Relaxed surfaces of PLi3 (Fm-3m)

Miller indices refer to the conventional cell with roughly a = 5.9 Å. A slab's termination, or an adsorbate's site, needn't be the most stable one. Unless it was free, the lattice is the bulk crystal's, which may come from another functional.

A (110) slab (21 Li and 7 P atoms), relaxed in r2SCAN:
28
Lattice="4.1932 0 0 0 5.9301 0 0 0 26.6396" pbc="T T F"
Li 2.097 1.272 6.841
Li 2.097 4.658 6.841
P 0 0 7.136
Li 0 2.965 7.367
Li 2.097 0 8.949
P 2.097 2.965 8.998
Li 0 1.425 9.198
Li 0 4.505 9.198
Li 2.097 1.45 11.177
Li 2.097 4.48 11.177
P 0 0 11.267
Li 0 2.965 11.309
Li 2.097 0 13.32
Li 0 1.456 13.32
P 2.097 2.965 13.32
Li 0 4.474 13.32
Li 0 2.965 15.331
P 0 0 15.372
Li 2.097 1.45 15.463
Li 2.097 4.48 15.463
Li 0 1.425 17.442
Li 0 4.505 17.442
P 2.097 2.965 17.642
Li 2.097 0 17.69
Li 0 2.965 19.272
P 0 0 19.504
Li 2.097 1.272 19.799
Li 2.097 4.658 19.799

A (110) slab (30 Li and 10 P atoms), relaxed in r2SCAN with the first 8 atoms held:
40
Lattice="4.1932 0 0 0 5.9301 0 0 0 32.9294" pbc="T T F"
P 0 0 15.416
Li 2.097 1.483 15.416
Li 0 2.965 15.416
Li 2.097 4.448 15.416
Li 2.097 0 17.513
Li 0 1.483 17.513
P 2.097 2.965 17.513
Li 0 4.448 17.513
Li 2.097 1.275 6.836
Li 2.097 4.656 6.836
P 0 0 7.136
Li 0 2.965 7.362
Li 2.097 0 8.939
P 2.097 2.965 8.986
Li 0 1.426 9.199
Li 0 4.504 9.199
Li 2.097 1.46 11.161
Li 2.097 4.471 11.161
P 0 0 11.28
Li 0 2.965 11.328
Li 2.097 0 13.264
Li 0 1.468 13.343
P 2.097 2.965 13.286
Li 0 4.462 13.343
P 0 0 19.643
Li 2.097 1.497 19.586
Li 2.097 4.433 19.586
Li 0 2.965 19.665
Li 2.097 0 21.602
P 2.097 2.965 21.649
Li 0 1.506 21.768
Li 0 4.425 21.768
Li 2.097 1.539 23.73
Li 2.097 4.391 23.73
P 0 0 23.944
Li 0 2.965 23.99
Li 2.097 0 25.567
P 2.097 2.965 25.793
Li 0 1.69 26.094
Li 0 4.24 26.094
